Relaxed structures: P-31m InSiTe3(0001) on P21/c Ba2TiO4(010)

3 cells of InSiTe3(0001) on 2 of Ba2TiO4(010), with [01-10] along [001]; the film is strained by +2.1% and −3.9% in the plane and +1.0% along its normal. The learned potential PET-MAD placed the film on the substrate, for up to three pairs of terminations. DFT then relaxed up to 6 Å on each side of the interface, with the rest of the substrate held and the rest of the film rigid, and the same atoms of each slab alone.

The interface (40 Ba, 24 In, 80 O, 24 Si, 72 Te and 20 Ti atoms), relaxed in r2SCAN+rVV10:
260
Lattice="5.4697 10.4784 0 -12.191 0 0 0 0 60.48" pbc="T T F"
O -5.71 10.224 6.688
O 0.385 10.224 6.688
Ba -10.95 2.204 6.762
Ba -4.854 2.204 6.762
O -9.658 4.056 7.941
O -3.563 4.056 7.941
Ba -4.84 6.391 7.878
Ba 1.255 6.391 7.878
O -7.302 5.83 8.092
O -1.207 5.83 8.092
O -6.814 2.823 8.183
O -0.719 2.823 8.183
Ti -5.131 9.762 8.301
Ti 0.965 9.762 8.301
O -3.645 8.732 8.532
O 2.451 8.732 8.532
Ti -7.943 4.24 8.606
Ti -1.848 4.24 8.606
O -10.182 0.936 9.001
O -4.086 0.936 9.001
Ba -7.558 0.496 9.23
Ba -1.462 0.496 9.23
O -6.443 9.038 9.341
O -0.347 9.038 9.341
O -4.71 5.982 10.327
O 1.386 5.982 10.327
Ba -8.13 7.257 10.288
Ba -2.034 7.257 10.288
Ba -4.679 3.168 10.42
Ba 1.417 3.168 10.42
O -8.109 4.382 10.401
O -2.014 4.382 10.401
Ba -5.209 9.657 11.648
Ba 0.886 9.657 11.648
O -6.211 1.441 11.738
O -0.116 1.441 11.738
O -2.559 9.712 11.785
O 3.537 9.712 11.785
Ti -4.997 6.106 12.095
Ti 1.098 6.106 12.095
O -9.144 1.958 12.203
O -3.049 1.958 12.203
O -6.409 7.197 12.44
O -0.314 7.197 12.44
Ti -7.732 0.866 12.547
Ti -1.637 0.866 12.547
O -5.304 4.468 12.852
O 0.792 4.468 12.852
O -3.465 6.692 12.893
O 2.631 6.692 12.893
Ba -7.986 4.447 13.029
Ba -1.891 4.447 13.029
Ba -10.937 2.08 14.231
Ba -4.841 2.08 14.231
Ba -1.88 8.399 14.238
Ba 4.216 8.399 14.238
O -5.362 9.768 14.151
O 0.733 9.768 14.151
O -7.454 0.71 14.318
O -1.359 0.71 14.318
Ba -4.83 6.032 15.44
Ba 1.265 6.032 15.44
O -9.352 3.786 15.576
O -3.256 3.786 15.576
O -7.513 6.011 15.617
O -1.417 6.011 15.617
Ti -5.084 9.612 15.922
Ti 1.011 9.612 15.922
O -6.407 3.281 16.029
O -0.312 3.281 16.029
O -3.673 8.521 16.267
O 2.423 8.521 16.267
Ti -7.819 4.373 16.374
Ti -1.724 4.373 16.374
O -10.248 0.772 16.679
O -4.152 0.772 16.679
O -6.617 9.025 16.72
O -0.521 9.025 16.72
Ba -7.565 0.793 16.856
Ba -1.47 0.793 16.856
O -4.719 5.949 17.978
O 1.376 5.949 17.978
Ba -4.615 3.159 18.058
Ba 1.481 3.159 18.058
O -8.097 4.529 18.145
O -2.002 4.529 18.145
Ba -8.202 7.319 18.065
Ba -2.107 7.319 18.065
Ba -5.251 9.686 19.267
Ba 0.844 9.686 19.267
O -6.2 1.453 19.403
O -0.104 1.453 19.403
O -2.569 9.707 19.444
O 3.527 9.707 19.444
Ti -4.997 6.106 19.749
Ti 1.098 6.106 19.749
O -9.144 1.958 19.856
O -3.049 1.958 19.856
O -6.402 7.216 20.061
O -0.315 7.203 20.073
Ti -7.727 0.88 20.194
Ti -1.63 0.878 20.188
O 0.809 4.477 20.54
O -3.465 6.673 20.531
O 2.629 6.682 20.534
Ba -7.962 4.439 20.642
Ba -1.854 4.434 20.649
O -5.299 4.481 20.551
Ba -1.976 8.404 21.841
Ba 4.158 8.402 21.83
O 0.733 9.702 21.838
O -5.279 9.66 21.862
O -1.321 0.739 21.952
O -7.434 0.776 21.965
Ba -10.842 1.971 21.997
Ba -4.785 1.992 21.971
O -9.136 3.735 22.931
O -3.049 3.697 22.96
Ba -4.827 5.637 23.114
Ba 1.276 5.663 23.099
O -7.441 6.085 23.275
O -1.359 6.054 23.263
Ti -5.153 9.456 23.649
Ti 0.903 9.474 23.615
O -0.265 3.425 23.875
O 2.065 8.064 23.935
O -6.403 3.472 23.996
Ti -1.769 4.432 24.021
Ti -7.911 4.483 24.041
O -4.05 8.005 24.017
O -9.988 0.545 24.232
O -3.973 0.578 24.208
O -6.894 9.276 24.242
O -0.81 9.221 24.251
Ba -1.485 1.093 24.401
Ba -7.52 1.083 24.456
Ba -2.096 7.417 25.439
Ba -8.23 7.527 25.416
O -2.426 4.917 25.619
O -8.713 5.028 25.559
Te -10.057 2.329 28.188
Te -6.019 2.412 28.235
Te -1.879 2.438 28.161
Te -4.226 5.81 28.197
Te -0.08 5.88 28.249
Te 1.706 9.299 28.22
Te -6.433 9.358 28.274
Te -2.307 9.456 28.341
Te -8.117 5.867 28.426
Si -3.913 1.213 28.926
Si 1.985 4.673 29.011
Si -4.346 8.175 29.025
In 0.137 1.267 30.089
In -2.094 4.715 30.073
In -7.971 1.297 30.179
In 3.827 8.145 30.24
In -0.21 8.185 30.183
In -6.084 4.731 30.268
Si -3.887 1.186 31.246
Si 1.976 4.697 31.328
Si -4.308 8.215 31.335
Te -5.928 0.009 32.042
Te -1.783 0.042 32.025
Te -9.943 0.129 32.039
Te -0.087 3.498 32.033
Te -3.992 3.563 32.039
Te -2.208 7.007 32.037
Te -8.112 3.547 32.12
Te 1.819 7.065 32.124
Te -6.309 7.007 32.172
Te -10.17 2.307 35.507
Te -6.116 2.365 35.513
Te -1.988 2.393 35.493
Te -4.283 5.799 35.507
Te -8.292 5.886 35.493
Te -0.229 5.858 35.513
Te 1.604 9.292 35.507
Te -6.533 9.351 35.513
Te -2.405 9.379 35.493
Si -4.017 1.186 36.265
Si 1.87 4.679 36.265
Si -4.434 8.172 36.265
In -8.066 1.172 37.413
In 0.061 1.215 37.416
In -6.243 4.708 37.416
In -2.179 4.664 37.413
In -0.356 8.2 37.416
In 3.707 8.157 37.413
Si -3.999 1.191 38.574
Si 1.888 4.683 38.574
Si -4.416 8.176 38.574
Te -1.891 0.02 39.311
Te -10.019 0.072 39.328
Te -8.195 3.513 39.311
Te -0.142 3.47 39.345
Te -4.132 3.565 39.328
Te -6.447 6.963 39.345
Te -2.308 7.006 39.311
Te 1.755 7.058 39.328
Te -0.56 10.456 39.345
Te -10.17 2.307 42.787
Te -6.116 2.365 42.793
Te -1.988 2.393 42.773
Te -4.283 5.799 42.787
Te -8.292 5.886 42.773
Te -0.229 5.858 42.793
Te 1.604 9.292 42.787
Te -6.533 9.351 42.793
Te -2.405 9.379 42.773
Si -4.017 1.186 43.545
Si 1.87 4.679 43.545
Si -4.434 8.172 43.545
In -8.066 1.172 44.693
In 0.061 1.215 44.697
In -6.243 4.708 44.697
In -2.179 4.664 44.693
In -0.356 8.2 44.697
In 3.707 8.157 44.693
Si -3.999 1.191 45.854
Si 1.888 4.683 45.854
Si -4.416 8.176 45.854
Te -1.891 0.02 46.591
Te -10.019 0.072 46.608
Te -8.195 3.513 46.591
Te -0.142 3.47 46.625
Te -4.132 3.565 46.608
Te -6.447 6.963 46.625
Te -2.308 7.006 46.591
Te 1.755 7.058 46.608
Te -0.56 10.456 46.625
Te -10.17 2.307 50.067
Te -6.116 2.365 50.074
Te -1.988 2.393 50.053
Te -4.283 5.799 50.067
Te -8.292 5.886 50.053
Te -0.229 5.858 50.074
Te 1.604 9.292 50.067
Te -6.533 9.351 50.074
Te -2.405 9.379 50.053
Si -4.021 1.191 50.825
Si 1.866 4.684 50.825
Si -4.438 8.176 50.825
In -8.074 1.168 51.965
In 0.05 1.22 51.968
In -6.254 4.713 51.968
In -2.187 4.66 51.965
In -0.367 8.206 51.968
In 3.7 8.153 51.965
Si -4.004 1.195 53.123
Si 1.883 4.688 53.123
Si -4.421 8.181 53.123
Te -1.895 0.023 53.854
Te -10.037 0.081 53.876
Te -8.199 3.516 53.854
Te -0.152 3.482 53.892
Te -4.15 3.574 53.876
Te -6.456 6.974 53.892
Te -2.312 7.008 53.854
Te 1.737 7.067 53.876
Te -0.569 10.467 53.892

The strained slab of P-31m InSiTe3(0001) alone (24 In, 24 Si and 72 Te atoms), relaxed in r2SCAN+rVV10:
120
Lattice="5.4697 10.4784 0 -12.191 0 0 0 0 40.32" pbc="T T F"
Te -10.101 2.306 7.376
Te -6.045 2.363 7.385
Te -1.907 2.397 7.364
Te -4.214 5.801 7.376
Te -8.211 5.889 7.363
Te -0.157 5.856 7.385
Te -6.463 9.35 7.384
Te 1.672 9.293 7.376
Te -2.325 9.382 7.364
Si -3.944 1.193 8.129
Si 1.944 4.684 8.129
Si -4.362 8.179 8.129
In -7.994 1.175 9.269
In 0.127 1.21 9.274
In -6.177 4.704 9.274
In -2.106 4.67 9.27
In -0.29 8.196 9.275
In 3.78 8.162 9.268
Si -3.926 1.195 10.44
Si 1.964 4.687 10.439
Si -4.341 8.182 10.439
Te -1.822 0.022 11.175
Te -9.958 0.088 11.178
Te -8.124 3.514 11.177
Te -0.078 3.479 11.185
Te -4.071 3.58 11.177
Te -6.383 6.974 11.185
Te -2.238 7.008 11.177
Te 1.816 7.071 11.177
Te -0.498 10.464 11.186
Te -10.182 2.308 14.549
Te -2 2.394 14.535
Te -4.295 5.801 14.549
Te -8.304 5.887 14.535
Te 1.592 9.293 14.549
Te -2.417 9.38 14.535
Te -6.128 2.366 14.556
Te -0.241 5.859 14.556
Te -6.545 9.352 14.556
Si -4.029 1.187 15.307
Si 1.858 4.68 15.307
Si -4.446 8.173 15.307
In -8.078 1.173 16.455
In 0.05 1.216 16.459
In -6.254 4.709 16.459
In -2.191 4.666 16.455
In -0.367 8.202 16.459
In 3.696 8.158 16.455
Si -4.011 1.192 17.616
Si 1.876 4.685 17.616
Si -4.428 8.177 17.616
Te -1.903 0.021 18.353
Te -10.03 0.074 18.37
Te -8.207 3.514 18.353
Te -0.154 3.471 18.388
Te -4.143 3.566 18.37
Te -6.458 6.964 18.388
Te -2.32 7.007 18.353
Te 1.744 7.059 18.37
Te -0.571 10.457 18.388
Te -10.182 2.308 21.829
Te -6.128 2.366 21.836
Te -2 2.394 21.816
Te -4.295 5.801 21.829
Te -8.304 5.887 21.816
Te -0.241 5.859 21.836
Te 1.592 9.293 21.829
Te -6.545 9.352 21.836
Te -2.417 9.38 21.816
Si -4.029 1.187 22.587
Si 1.858 4.68 22.587
Si -4.446 8.173 22.587
In -8.078 1.173 23.735
In 0.05 1.216 23.739
In -6.254 4.709 23.739
In -2.191 4.666 23.735
In -0.367 8.202 23.739
In 3.696 8.158 23.735
Si -4.011 1.192 24.896
Si 1.876 4.685 24.896
Si -4.428 8.177 24.896
Te -1.903 0.021 25.634
Te -8.207 3.514 25.634
Te -2.32 7.007 25.634
Te -10.03 0.074 25.651
Te -0.154 3.471 25.668
Te -4.143 3.566 25.651
Te -6.458 6.964 25.668
Te 1.744 7.059 25.651
Te -0.571 10.457 25.668
Te -10.182 2.308 29.11
Te -6.128 2.366 29.116
Te -2 2.394 29.096
Te -4.295 5.801 29.11
Te -8.304 5.887 29.096
Te -0.241 5.859 29.116
Te 1.592 9.293 29.11
Te -6.545 9.352 29.116
Te -2.417 9.38 29.096
Si -4.033 1.192 29.868
Si 1.854 4.685 29.868
Si -4.45 8.178 29.868
In -8.085 1.169 31.008
In 0.039 1.221 31.01
In -6.265 4.714 31.01
In -2.198 4.662 31.008
In -0.378 8.207 31.01
In 3.689 8.155 31.008
Si -4.016 1.196 32.166
Si 1.871 4.689 32.166
Si -4.433 8.182 32.166
Te -1.906 0.024 32.897
Te -10.048 0.083 32.919
Te -8.21 3.517 32.897
Te -0.164 3.483 32.934
Te -4.162 3.575 32.919
Te -6.468 6.976 32.934
Te -2.323 7.01 32.897
Te 1.725 7.068 32.919
Te -0.581 10.468 32.934
